Relaxed structures from a DFT study of these cases:
- N on O's site with added H near the interface of amorphous Al2O3 on bixbyite In2O3(001)
- N on O's site near the interface of amorphous Al2O3 on bixbyite In2O3(001)

They can include metastable forms and reference structures, such as a clean host or a free molecule. Learned potentials proposed many of the starting structures, and made any amorphous part.

A periodic cell (Al44HIn48NO137, charge +4, net moment 2 μB), relaxed in HSE06:
231
Lattice="10.1571 0 0 0 10.1571 0 0 0 26.5713" pbc="T T T"
O 6.5 4.018 0.142
O 1.987 4.527 0.286
O 3.899 9.493 0.348
In 2.714 7.791 0.919
In 0.101 4.983 1.037
In 0.242 9.848 1.036
In 7.909 2.704 1.085
In 7.626 7.772 1.108
In 5.324 0.584 1.216
In 2.735 2.793 1.213
In 5.371 5.437 1.232
O 9.351 1.253 2.084
O 1.213 6.432 2.136
O 6.339 9.108 2.11
O 4.221 4.055 2.223
O 4.023 6.801 2.311
O 9.093 8.678 2.447
O 1.735 9.181 2.4
O 3.693 1.351 2.537
O 8.784 4.141 2.459
O 6.812 6.356 2.498
O 6.53 1.744 2.611
O 1.432 3.608 2.701
In 7.856 0.138 3.263
In 2.671 5.254 3.262
In 10.007 2.684 3.633
In 0.502 7.784 3.587
In 5.537 7.773 3.599
In 4.94 2.69 3.707
In 2.683 0.173 3.94
In 7.82 5.241 3.991
O 4.042 8.749 4.72
O 8.769 1.277 4.839
O 6.457 3.703 4.786
O 9.136 6.83 4.767
O 6.83 9.213 4.822
O 1.368 1.713 4.872
O 3.682 4.161 4.898
O 1.756 6.369 4.869
O 9.219 4.051 5.233
O 6.349 6.463 5.203
O 1.28 9.129 5.189
O 4.115 1.357 5.268
In 7.785 2.709 6.126
In 5.249 4.92 6.147
In 0.171 5.623 6.129
In 2.702 7.798 6.123
In 7.785 7.795 6.123
In 5.274 9.98 6.102
In 0.167 0.505 6.159
In 2.72 2.725 6.168
O 6.349 1.375 7.145
O 1.293 4.107 7.133
O 4.128 6.446 7.148
O 9.22 9.144 7.157
O 6.806 4.139 7.519
O 8.772 6.382 7.523
O 3.707 9.187 7.487
O 9.113 1.758 7.582
O 6.46 8.766 7.575
O 1.705 1.333 7.713
O 4.017 3.668 7.673
O 1.388 6.904 7.669
In 7.776 0.187 8.285
In 2.707 5.291 8.306
In 0.425 2.84 8.594
In 4.952 7.755 8.629
In 5.6 2.736 8.667
In 9.954 7.804 8.684
In 2.799 0.129 8.979
In 7.773 5.265 9.011
O 6.445 6.817 9.819
O 6.844 1.33 9.868
O 9.107 3.704 9.869
O 1.672 4.245 9.886
O 3.691 6.331 9.923
O 8.692 9.208 9.873
O 3.983 1.718 9.954
O 1.376 8.931 10.03
O 4.158 9.112 10.239
O 6.331 4.072 10.273
O 9.214 6.484 10.293
O 0.969 1.647 10.552
In 5.375 0.46 11.107
H 0.376 2.147 11.133
In 2.758 2.977 11.122
In 2.756 7.74 11.156
In 10.104 9.988 11.205
In 7.715 2.777 11.269
In 0.118 4.966 11.262
In 5.275 5.623 11.251
In 7.749 7.759 11.254
O 6.373 9.145 12.193
O 4.161 4.036 12.254
O 1.258 6.581 12.304
O 9.118 1.39 12.355
O 3.247 0.929 12.487
N 2.429 0.007 12.614
O 6.261 1.806 12.582
O 8.741 4.144 12.615
O 6.77 6.378 12.609
O 9.213 8.728 12.613
O 1.372 3.734 12.653
O 4.003 6.901 12.671
In 7.691 0.106 13.439
In 2.676 5.384 13.483
In 10.024 2.791 13.903
In 5.025 2.925 13.908
In 0.24 7.516 13.959
In 5.5 7.714 13.964
In 7.792 5.275 14.156
O 3.672 4.227 14.854
O 8.707 6.956 14.922
O 6.909 8.993 14.896
In 2.357 10.022 14.881
O 4.143 9.04 15.025
O 6.692 3.592 15.111
O 1.858 6.631 15.099
O 0.557 9.205 15.079
O 8.552 1.163 15.177
O 5.652 1.323 15.198
O 1.002 1.551 15.168
O 5.974 6.057 15.237
O 9.306 4.168 15.281
Al 7.147 2.001 15.818
Al 7.904 8.103 16.014
Al 4.789 0.122 16.133
Al 9.886 0.284 16.132
O 3.246 1.043 16.389
O 1.525 3.864 16.416
Al 6.087 4.757 16.381
Al 3.147 4.573 16.499
Al 1.812 2.076 16.809
Al 10.07 4.653 16.775
Al 1.654 6.953 16.848
O 9.041 9.068 16.987
O 4.712 3.912 17.152
O 0.039 6.361 17.222
O 7.535 4.807 17.439
O 7.002 7.494 17.356
O 7.251 2.017 17.55
O 0.547 1.045 17.576
O 2.905 5.935 17.6
O 5.627 9.843 17.565
O 1.459 8.394 17.884
O 2.46 2.81 18.428
O 9.743 3.806 18.351
Al 7.626 6.271 18.45
Al 9.84 8.159 18.392
Al 7.99 3.328 18.528
Al 5.855 8.228 18.61
Al 6.503 0.759 18.745
Al 4.208 3.112 18.667
O 4.122 7.917 18.883
Al 0.751 0.691 19.339
Al 2.594 8.673 19.271
O 4.984 1.692 19.375
Al 1.1 3.576 19.403
O 6.219 6.548 19.411
Al 3.368 6.165 19.459
O 8.916 6.96 19.459
O 6.826 9.366 19.612
O 9.764 9.511 19.627
O 2.452 0.215 19.704
O 6.876 3.873 19.732
O 4.292 4.519 19.685
O 7.727 1.459 19.973
O 0.344 2.179 20.222
O 1.881 4.905 20.206
O 2.095 7.311 20.241
Al 5.971 5.304 20.642
Al 8.247 9.814 20.686
Al 3.969 0.961 20.809
Al 6.538 2.553 20.968
O 4.301 6.272 21.192
Al 8.602 6.782 21.291
O 3.137 2.452 21.494
Al 3.75 4.2 21.464
Al 1.688 6.164 21.637
O 5.588 1.211 21.741
Al 9.344 2.267 21.652
O 7.353 5.658 21.73
O 5.489 3.937 21.823
O 7.92 8.366 21.807
O 3.759 9.498 21.766
O 9.197 0.528 22.012
O 10.088 6.11 22.006
O 7.82 2.947 22.107
Al 4.022 7.72 22.208
O 0.206 3.403 22.538
O 2.529 4.667 22.657
Al 1.879 2.857 22.841
O 2.426 7.355 22.837
O 1.516 0.978 22.934
Al 6.993 4.226 23.119
Al 2.955 10.155 23.206
Al 0.041 0.068 23.409
Al 10.005 4.968 23.425
Al 6.971 8.303 23.36
Al 5.76 1.184 23.498
O 5.255 7.734 23.482
O 0.151 8.567 23.949
O 6.932 10.026 23.985
O 4.129 0.934 24.112
O 6.207 2.731 24.167
O 8.476 4.683 24.177
O 6.166 5.394 24.172
O 7.991 7.391 24.437
Al 1.792 7.703 24.532
O 1.718 3.162 24.613
O 0.913 5.88 24.564
O 2.529 9.353 24.655
O 9.531 1.066 24.77
Al 4.873 6.361 24.892
Al 2.373 4.886 25.181
O 4.152 4.601 25.316
Al 7.531 5.82 25.254
Al 7.966 0.364 25.369
O 3.175 6.818 25.443
Al 9.49 7.79 25.394
Al 0.509 2.263 25.567
Al 5.307 3.279 25.576
Al 3.256 0.484 25.745
O 6.064 6.74 26.286
O 0.917 8.086 26.327
O 8.655 9.165 26.303
O 4.254 2.015 26.427
O 1.623 1.18 26.527
O 6.987 1.177 26.517
O 8.829 6.357 26.538
O 9.63 3.235 26.551

A periodic cell (Al44HIn48NO137, charge +3, net moment 1 μB), relaxed in HSE06:
231
Lattice="10.1571 0 0 0 10.1571 0 0 0 26.5713" pbc="T T T"
O 6.492 4.018 0.143
O 1.978 4.519 0.277
O 3.895 9.493 0.351
In 2.707 7.792 0.925
In 0.099 4.978 1.048
In 0.237 9.849 1.042
In 7.902 2.705 1.094
In 7.627 7.772 1.115
In 5.317 0.586 1.224
In 2.731 2.796 1.218
In 5.372 5.441 1.24
O 9.347 1.257 2.087
O 1.212 6.438 2.133
O 6.339 9.111 2.11
O 4.217 4.056 2.219
O 4.024 6.803 2.31
O 9.093 8.681 2.449
O 1.733 9.187 2.399
O 3.689 1.357 2.538
O 8.776 4.146 2.465
O 6.814 6.358 2.502
O 6.524 1.748 2.614
O 1.419 3.622 2.693
In 7.856 0.144 3.275
In 2.671 5.26 3.269
In 10.004 2.693 3.648
In 0.503 7.789 3.597
In 5.541 7.779 3.609
In 4.938 2.7 3.718
In 2.681 0.182 3.952
In 7.822 5.249 4.01
O 4.041 8.758 4.704
O 8.77 1.29 4.845
O 6.459 3.711 4.793
O 9.136 6.839 4.775
O 6.832 9.216 4.821
O 1.371 1.729 4.871
O 3.683 4.173 4.889
O 1.755 6.381 4.862
O 9.225 4.063 5.241
O 6.351 6.471 5.209
O 1.277 9.141 5.187
O 4.115 1.371 5.268
In 7.789 2.722 6.149
In 2.706 7.803 6.127
In 7.791 7.806 6.145
In 5.277 9.992 6.109
In 0.171 0.52 6.176
In 2.721 2.748 6.182
In 5.247 4.931 6.166
In 0.178 5.637 6.153
O 6.355 1.387 7.146
O 1.303 4.127 7.151
O 4.128 6.462 7.159
O 9.222 9.16 7.167
O 3.703 9.206 7.441
O 6.818 4.153 7.526
O 8.777 6.399 7.534
O 9.118 1.771 7.596
O 6.463 8.779 7.572
O 1.705 1.351 7.691
O 4.032 3.711 7.655
O 1.386 6.902 7.653
In 7.772 0.199 8.315
In 2.717 5.32 8.366
In 0.443 2.852 8.613
In 4.953 7.769 8.641
In 5.597 2.751 8.679
In 9.978 7.825 8.703
In 2.816 0.145 8.951
In 7.783 5.279 9.03
O 6.454 6.822 9.818
O 6.836 1.346 9.882
O 3.985 1.759 9.862
O 9.123 3.721 9.874
O 1.706 4.215 9.911
O 8.696 9.216 9.889
O 3.665 6.415 9.966
O 1.378 8.955 9.964
O 4.222 9.149 10.144
O 6.339 4.09 10.277
O 9.231 6.496 10.3
O 0.972 1.638 10.559
In 5.331 0.489 11.138
H 0.368 2.127 11.14
In 2.765 2.887 11.167
In 10.141 9.97 11.214
In 7.727 2.785 11.27
In 0.156 4.985 11.268
In 5.259 5.638 11.253
In 7.751 7.767 11.267
In 2.822 7.933 11.272
O 4.171 4.009 12.239
O 6.377 9.152 12.183
O 9.142 1.392 12.348
O 1.279 6.599 12.322
O 3.442 0.824 12.36
O 6.314 1.817 12.6
O 8.759 4.154 12.614
O 6.783 6.378 12.607
O 9.24 8.735 12.633
N 2.63 9.925 12.577
O 1.379 3.721 12.661
O 4.04 6.876 12.693
In 7.695 0.108 13.424
In 2.694 5.368 13.447
In 10.012 2.797 13.896
In 5.007 2.873 13.897
In 0.273 7.512 13.98
In 5.49 7.72 13.993
In 7.79 5.275 14.151
In 2.377 10.091 14.685
O 3.686 4.219 14.834
O 8.727 6.946 14.929
O 6.928 8.982 14.883
O 6.687 3.561 15.111
O 1.869 6.534 15.125
O 4.121 8.982 15.082
O 8.553 1.13 15.183
O 5.646 1.285 15.203
O 0.969 1.545 15.154
O 5.989 6.048 15.24
O 0.656 9.143 15.166
O 9.301 4.17 15.289
Al 7.141 1.966 15.813
Al 7.913 8.098 16.005
Al 4.743 0.101 16.134
Al 9.922 0.253 16.117
O 3.225 1.056 16.317
O 1.532 3.857 16.421
Al 6.071 4.728 16.357
Al 3.13 4.617 16.454
Al 1.808 2.063 16.782
Al 10.091 4.67 16.76
Al 1.66 6.989 16.837
O 9.042 9.061 16.988
O 4.682 3.922 17.142
O 0.046 6.377 17.23
O 7.507 4.814 17.433
O 6.993 7.51 17.352
O 0.547 1.04 17.569
O 7.246 2.015 17.554
O 2.896 5.948 17.607
O 5.591 9.852 17.578
O 1.453 8.394 17.92
O 9.736 3.821 18.338
O 2.443 2.778 18.436
Al 7.607 6.28 18.435
Al 9.836 8.149 18.386
Al 7.98 3.356 18.493
Al 4.183 3.112 18.647
Al 5.84 8.234 18.601
Al 6.493 0.757 18.744
O 4.114 7.916 18.904
Al 0.745 0.687 19.323
Al 2.585 8.67 19.291
O 4.978 1.706 19.382
Al 1.088 3.567 19.387
O 6.206 6.544 19.406
Al 3.362 6.162 19.45
O 8.9 6.954 19.456
O 6.815 9.358 19.607
O 9.756 9.506 19.628
O 2.446 0.213 19.72
O 6.884 3.864 19.732
O 4.285 4.513 19.678
O 7.712 1.432 19.997
O 0.326 2.174 20.211
O 1.872 4.889 20.208
O 2.096 7.302 20.26
Al 5.963 5.292 20.63
Al 8.237 9.811 20.679
Al 3.953 0.962 20.805
Al 6.524 2.542 20.96
O 4.293 6.256 21.197
Al 8.589 6.776 21.281
O 3.124 2.449 21.499
Al 3.736 4.199 21.455
Al 9.323 2.259 21.634
Al 1.678 6.153 21.638
O 5.568 1.206 21.745
O 7.34 5.652 21.729
O 5.477 3.929 21.816
O 7.91 8.36 21.806
O 3.749 9.49 21.77
O 9.189 0.522 22.016
O 10.076 6.105 22.003
O 7.803 2.938 22.109
Al 4.01 7.71 22.203
O 0.188 3.393 22.532
O 2.515 4.661 22.658
Al 1.863 2.851 22.834
O 2.418 7.345 22.845
O 1.51 0.971 22.939
Al 6.98 4.224 23.111
Al 2.95 10.149 23.208
Al 0.032 0.067 23.408
Al 9.993 4.96 23.419
Al 6.962 8.299 23.357
Al 5.751 1.183 23.497
O 5.245 7.729 23.48
O 0.144 8.566 23.951
O 6.922 10.023 23.988
O 4.122 0.928 24.117
O 6.196 2.728 24.169
O 8.465 4.68 24.174
O 6.157 5.39 24.172
O 7.981 7.39 24.438
Al 1.785 7.7 24.535
O 1.702 3.157 24.607
O 0.901 5.874 24.561
O 2.523 9.349 24.658
O 9.522 1.063 24.773
Al 4.863 6.356 24.892
Al 2.361 4.879 25.173
O 4.139 4.596 25.305
Al 7.522 5.817 25.254
Al 7.957 0.363 25.371
O 3.167 6.815 25.448
Al 9.482 7.788 25.395
Al 0.5 2.262 25.569
Al 5.298 3.279 25.577
Al 3.25 0.483 25.748
O 6.056 6.737 26.284
O 0.909 8.083 26.327
O 8.648 9.163 26.305
O 4.247 2.015 26.428
O 1.617 1.18 26.527
O 6.981 1.178 26.521
O 8.822 6.356 26.538
O 9.621 3.235 26.553

A periodic cell (Al44HIn48NO137, charge +2), relaxed in HSE06:
231
Lattice="10.1571 0 0 0 10.1571 0 0 0 26.5713" pbc="T T T"
O 6.484 4.014 0.148
O 1.971 4.51 0.268
O 3.895 9.494 0.35
In 2.706 7.789 0.932
In 0.237 9.848 1.049
In 7.899 2.704 1.103
In 0.101 4.974 1.055
In 7.63 7.772 1.125
In 5.316 0.584 1.231
In 2.731 2.796 1.223
In 5.376 5.443 1.249
O 9.346 1.257 2.088
O 1.216 6.44 2.128
O 6.342 9.11 2.117
O 4.219 4.053 2.219
O 4.03 6.802 2.314
O 1.738 9.186 2.401
O 3.691 1.356 2.541
O 8.775 4.146 2.47
O 6.82 6.356 2.51
O 9.099 8.679 2.453
O 6.526 1.745 2.617
O 1.414 3.628 2.688
In 7.86 0.143 3.288
In 2.677 5.258 3.277
In 0.512 7.786 3.609
In 5.553 7.775 3.628
In 4.943 2.699 3.729
In 10.008 2.692 3.661
In 2.692 0.176 3.965
In 7.83 5.248 4.029
O 4.05 8.754 4.707
O 8.779 1.289 4.847
O 6.469 3.705 4.8
O 9.145 6.84 4.785
O 6.843 9.209 4.831
O 1.381 1.724 4.86
O 3.692 4.168 4.889
O 1.764 6.381 4.854
O 9.234 4.063 5.249
O 6.363 6.468 5.221
O 1.287 9.136 5.193
O 4.133 1.364 5.271
In 2.721 7.791 6.139
In 5.301 9.992 6.134
In 0.181 0.518 6.191
In 2.732 2.74 6.192
In 7.795 2.715 6.171
In 5.257 4.924 6.186
In 0.19 5.639 6.173
In 7.806 7.808 6.175
O 6.379 1.377 7.166
O 1.318 4.119 7.151
O 4.142 6.457 7.17
O 9.231 9.162 7.184
O 3.729 9.197 7.433
O 6.829 4.15 7.533
O 8.791 6.403 7.549
O 9.128 1.768 7.599
O 1.391 6.876 7.631
O 6.487 8.781 7.6
O 1.723 1.343 7.655
O 4.047 3.71 7.652
In 7.807 0.192 8.389
In 2.727 5.312 8.396
In 0.453 2.852 8.611
In 5.598 2.736 8.697
In 4.966 7.768 8.662
In 10.014 7.842 8.731
In 2.817 0.127 8.936
In 7.797 5.281 9.046
O 3.979 1.746 9.825
O 6.479 6.828 9.825
O 6.809 1.326 9.911
O 9.117 3.721 9.869
O 1.721 4.205 9.932
O 1.421 8.896 9.855
O 3.675 6.429 9.973
O 8.795 9.252 9.965
O 4.236 9.149 10.151
O 6.351 4.085 10.275
O 9.257 6.494 10.314
O 0.896 1.659 10.456
H 0.249 2.099 11.031
In 5.248 0.503 11.195
In 2.717 2.779 11.207
In 5.271 5.63 11.246
In 7.728 2.76 11.268
In 0.153 4.962 11.276
In 7.79 7.804 11.264
In 2.834 7.972 11.303
In 0.217 9.941 11.361
O 4.163 3.98 12.194
O 6.365 9.156 12.187
O 3.225 0.859 12.287
O 9.145 1.398 12.357
O 1.272 6.578 12.393
N 2.239 9.862 12.437
O 6.291 1.811 12.6
O 8.742 4.143 12.612
O 6.81 6.39 12.594
O 1.352 3.708 12.664
O 4.057 6.855 12.678
O 9.247 8.733 12.69
In 7.711 0.106 13.408
In 2.729 5.31 13.373
In 10.004 2.767 13.894
In 5.007 2.856 13.9
In 5.519 7.728 13.948
In 0.292 7.514 13.993
In 7.796 5.27 14.142
In 2.429 10.094 14.52
O 3.673 4.16 14.784
O 8.764 6.921 14.948
O 6.959 8.967 14.868
O 4.155 9.002 15.013
O 0.979 1.472 15.116
O 6.693 3.559 15.112
O 8.587 1.101 15.19
O 5.691 1.272 15.197
O 5.996 6.057 15.219
O 9.305 4.154 15.291
O 2.066 6.309 15.274
O 0.845 8.998 15.301
Al 7.178 1.961 15.806
Al 7.925 8.087 15.998
Al 4.747 0.103 16.102
Al 10.001 0.208 16.099
O 3.24 1.058 16.247
Al 6.04 4.735 16.334
Al 3.033 4.812 16.312
O 1.535 3.838 16.422
Al 1.843 2.06 16.748
Al 10.117 4.683 16.743
Al 1.665 7.054 16.862
O 9.065 9.052 16.966
O 4.61 4.021 17.098
O 0.053 6.401 17.213
O 7.476 4.834 17.421
O 6.991 7.534 17.353
O 0.576 1.036 17.548
O 7.248 2.033 17.552
O 5.571 9.866 17.572
O 2.853 5.98 17.683
O 1.439 8.416 17.99
O 9.73 3.854 18.331
O 2.427 2.75 18.449
Al 7.588 6.292 18.429
Al 9.823 8.162 18.393
Al 7.974 3.393 18.47
Al 4.151 3.165 18.586
Al 5.829 8.256 18.598
Al 6.474 0.783 18.733
O 4.109 7.946 18.938
Al 0.745 0.702 19.302
Al 2.579 8.68 19.343
O 4.968 1.759 19.362
Al 1.087 3.571 19.371
O 6.197 6.566 19.411
Al 3.356 6.172 19.455
O 8.889 6.96 19.454
O 6.801 9.381 19.6
O 9.736 9.531 19.623
O 2.438 0.23 19.744
O 6.898 3.889 19.732
O 4.284 4.525 19.673
O 7.695 1.442 20.005
O 0.305 2.183 20.196
O 1.873 4.87 20.242
O 2.098 7.301 20.299
Al 5.949 5.301 20.624
Al 8.221 9.831 20.671
Al 3.936 0.988 20.784
Al 6.506 2.559 20.943
O 4.289 6.256 21.207
Al 8.576 6.783 21.277
Al 3.713 4.206 21.441
O 3.109 2.457 21.509
Al 9.303 2.268 21.616
O 5.55 1.218 21.732
O 7.325 5.665 21.734
Al 1.673 6.148 21.657
O 5.463 3.937 21.81
O 7.899 8.371 21.8
O 3.742 9.493 21.768
O 9.175 0.533 22.017
O 10.063 6.11 22.007
O 7.784 2.945 22.106
Al 4 7.714 22.204
O 0.174 3.394 22.529
O 2.512 4.663 22.68
Al 1.849 2.852 22.831
O 1.501 0.972 22.94
O 2.416 7.343 22.863
Al 6.964 4.232 23.103
Al 2.945 10.156 23.204
Al 0.02 0.075 23.404
Al 9.979 4.961 23.418
Al 6.953 8.306 23.351
Al 5.742 1.192 23.484
O 5.238 7.736 23.482
O 0.137 8.574 23.953
O 6.913 10.031 23.983
O 4.118 0.932 24.115
O 6.185 2.733 24.167
O 8.452 4.684 24.174
O 6.148 5.396 24.174
O 7.973 7.397 24.435
Al 1.781 7.707 24.545
O 1.69 3.151 24.605
O 0.89 5.872 24.562
O 2.52 9.355 24.658
O 9.514 1.064 24.776
Al 4.853 6.359 24.895
Al 2.351 4.87 25.16
O 4.131 4.597 25.303
Al 7.514 5.825 25.251
Al 7.947 0.365 25.372
Al 9.475 7.794 25.394
O 3.162 6.821 25.458
Al 0.493 2.26 25.574
Al 5.291 3.282 25.578
Al 3.249 0.485 25.747
O 6.052 6.737 26.287
O 0.904 8.087 26.326
O 8.64 9.166 26.306
O 4.242 2.016 26.429
O 1.613 1.179 26.53
O 6.975 1.179 26.523
O 8.817 6.359 26.536
O 9.612 3.235 26.555

A periodic cell (Al44HIn48NO137, charge +1, net moment 1 μB), relaxed in HSE06:
231
Lattice="10.1571 0 0 0 10.1571 0 0 0 26.5713" pbc="T T T"
O 6.468 4.009 0.162
O 1.959 4.497 0.265
O 3.883 9.486 0.361
In 2.689 7.782 0.959
In 7.881 2.697 1.122
In 0.098 4.958 1.085
In 0.221 9.843 1.08
In 2.721 2.796 1.246
In 7.625 7.765 1.156
In 5.299 0.577 1.253
In 5.367 5.44 1.274
O 9.32 1.25 2.098
O 1.207 6.441 2.137
O 6.326 9.103 2.132
O 4.205 4.05 2.237
O 4.019 6.8 2.333
O 1.726 9.177 2.413
O 3.675 1.351 2.549
O 8.751 4.143 2.479
O 6.806 6.353 2.527
O 9.087 8.676 2.476
O 6.508 1.741 2.628
O 1.383 3.644 2.684
In 7.836 0.138 3.323
In 2.664 5.256 3.31
In 0.496 7.771 3.644
In 9.988 2.686 3.676
In 5.531 7.777 3.663
In 4.929 2.693 3.76
In 2.674 0.17 3.986
In 7.807 5.238 4.056
O 4.02 8.745 4.747
O 1.362 1.717 4.824
O 6.454 3.7 4.821
O 9.121 6.821 4.797
O 6.802 9.207 4.849
O 8.757 1.289 4.862
O 3.672 4.158 4.907
O 1.746 6.375 4.869
O 6.333 6.457 5.231
O 1.266 9.127 5.2
O 4.111 1.355 5.271
O 9.219 4.049 5.253
In 0.17 0.517 6.207
In 2.699 2.727 6.21
In 7.79 2.715 6.212
In 5.232 4.921 6.227
In 0.174 5.603 6.202
In 2.689 7.799 6.197
In 7.768 7.798 6.194
In 5.244 9.987 6.189
O 6.352 1.383 7.169
O 1.284 4.073 7.197
O 4.115 6.463 7.197
O 9.193 9.146 7.156
O 6.811 4.143 7.545
O 8.752 6.387 7.545
O 3.664 9.229 7.523
O 1.729 1.313 7.561
O 9.127 1.751 7.629
O 1.355 6.83 7.616
O 6.43 8.776 7.612
O 4.035 3.694 7.668
In 7.768 0.193 8.372
In 2.696 5.279 8.41
In 0.506 2.743 8.733
In 5.583 2.725 8.744
In 4.88 7.826 8.723
In 9.979 7.816 8.714
In 2.693 0.199 9.069
In 7.792 5.262 9.063
O 6.429 6.836 9.812
O 1.355 8.791 9.807
O 6.803 1.304 9.924
O 4.031 1.767 9.922
O 9.132 3.702 9.862
O 8.742 9.246 9.91
O 1.721 4.198 9.974
O 3.638 6.427 9.967
O 1.264 1.431 10.31
O 6.378 4.081 10.282
O 9.23 6.472 10.31
O 4.12 9.189 10.283
In 7.785 2.732 11.246
In 5.252 5.619 11.227
In 7.754 7.812 11.211
In 0.126 10.051 11.237
In 5.214 0.558 11.286
In 2.689 2.744 11.3
In 0.157 4.934 11.286
In 2.708 7.87 11.279
O 4.144 4.088 12.171
O 6.303 9.142 12.199
O 9.165 1.4 12.355
O 1.226 6.49 12.467
N 1.778 9.386 12.523
O 6.428 1.815 12.629
O 8.747 4.156 12.605
O 6.836 6.362 12.555
O 9.095 8.785 12.605
O 1.364 3.715 12.721
O 4.052 6.89 12.693
O 3.625 1.373 12.826
In 7.688 0.13 13.393
In 2.758 5.312 13.41
In 4.925 2.766 13.815
In 9.964 2.796 13.841
In 5.636 7.683 13.812
In 0.287 7.769 13.838
In 7.85 5.288 14.135
In 2.414 0.287 14.238
O 3.756 4.199 14.819
O 8.849 6.978 14.883
O 6.928 8.948 14.859
O 0.955 1.596 15.116
O 6.669 3.519 15.085
O 4.083 8.936 15.051
O 8.579 1.087 15.194
O 5.677 1.197 15.206
O 6.093 6.088 15.223
O 0.929 9.16 15.205
O 9.286 4.148 15.304
H 3.497 8.211 15.331
O 2.38 6.433 15.421
Al 7.151 1.937 15.782
Al 7.945 8.076 15.956
Al 4.683 0.135 16.146
Al 10.031 0.237 16.059
O 3.204 1.083 16.203
Al 6.045 4.703 16.27
Al 3.095 4.867 16.333
O 1.565 3.908 16.419
Al 1.833 2.114 16.728
Al 10.114 4.671 16.735
O 9.106 9.049 16.915
Al 1.685 6.989 16.963
O 4.639 4.055 17.137
O 0.054 6.382 17.196
O 7.468 4.832 17.407
O 7.026 7.568 17.358
O 0.586 1.059 17.534
O 7.227 2.019 17.546
O 5.506 9.856 17.598
O 2.83 5.917 17.816
O 1.435 8.397 18.018
O 9.727 3.848 18.329
O 2.425 2.768 18.45
Al 7.958 3.396 18.442
Al 7.588 6.291 18.407
Al 9.803 8.189 18.371
Al 4.151 3.186 18.598
Al 5.828 8.248 18.6
Al 6.457 0.783 18.732
O 4.106 7.944 18.96
Al 0.745 0.716 19.281
O 4.956 1.762 19.371
Al 1.085 3.585 19.377
O 6.195 6.551 19.396
O 8.888 6.967 19.443
Al 2.572 8.673 19.373
Al 3.374 6.17 19.519
O 6.799 9.379 19.592
O 9.725 9.55 19.605
O 2.432 0.23 19.75
O 6.899 3.876 19.732
O 4.287 4.514 19.723
O 7.682 1.429 20.014
O 0.307 2.187 20.198
O 1.865 4.852 20.304
O 2.108 7.299 20.345
Al 5.955 5.289 20.622
Al 8.216 9.837 20.667
Al 3.931 0.987 20.792
Al 6.51 2.551 20.949
O 4.306 6.262 21.232
Al 8.574 6.785 21.268
O 3.109 2.447 21.537
Al 3.719 4.19 21.478
Al 9.306 2.267 21.618
O 5.546 1.214 21.742
O 7.328 5.664 21.728
Al 1.666 6.14 21.691
O 5.474 3.93 21.828
O 7.894 8.372 21.799
O 3.729 9.493 21.78
O 9.174 0.531 22.019
O 10.053 6.113 22.019
O 7.786 2.941 22.115
Al 3.994 7.716 22.224
O 0.171 3.397 22.537
O 2.528 4.654 22.725
Al 1.841 2.845 22.849
O 1.489 0.968 22.95
O 2.415 7.335 22.891
Al 6.953 4.226 23.115
Al 2.936 0.001 23.217
Al 0.007 0.072 23.415
Al 9.96 4.96 23.429
Al 6.95 8.305 23.356
Al 5.736 1.189 23.495
O 5.234 7.746 23.496
O 0.126 8.572 23.964
O 6.912 10.031 23.989
O 4.113 0.927 24.127
O 6.176 2.732 24.179
O 8.437 4.681 24.186
O 6.139 5.402 24.175
O 7.966 7.397 24.442
O 1.678 3.132 24.619
O 0.882 5.861 24.565
Al 1.773 7.705 24.57
O 2.51 9.356 24.669
O 9.501 1.061 24.786
Al 4.842 6.351 24.913
Al 2.343 4.856 25.159
O 4.124 4.589 25.307
Al 7.5 5.828 25.265
Al 7.937 0.361 25.388
Al 9.462 7.793 25.411
O 3.155 6.816 25.474
Al 0.481 2.252 25.595
Al 5.279 3.271 25.595
Al 3.236 0.481 25.766
O 6.041 6.726 26.298
O 0.895 8.079 26.331
O 8.629 9.163 26.323
O 4.225 2.01 26.44
O 1.598 1.17 26.547
O 6.954 1.178 26.528
O 8.804 6.359 26.547
O 9.595 3.229 26.566
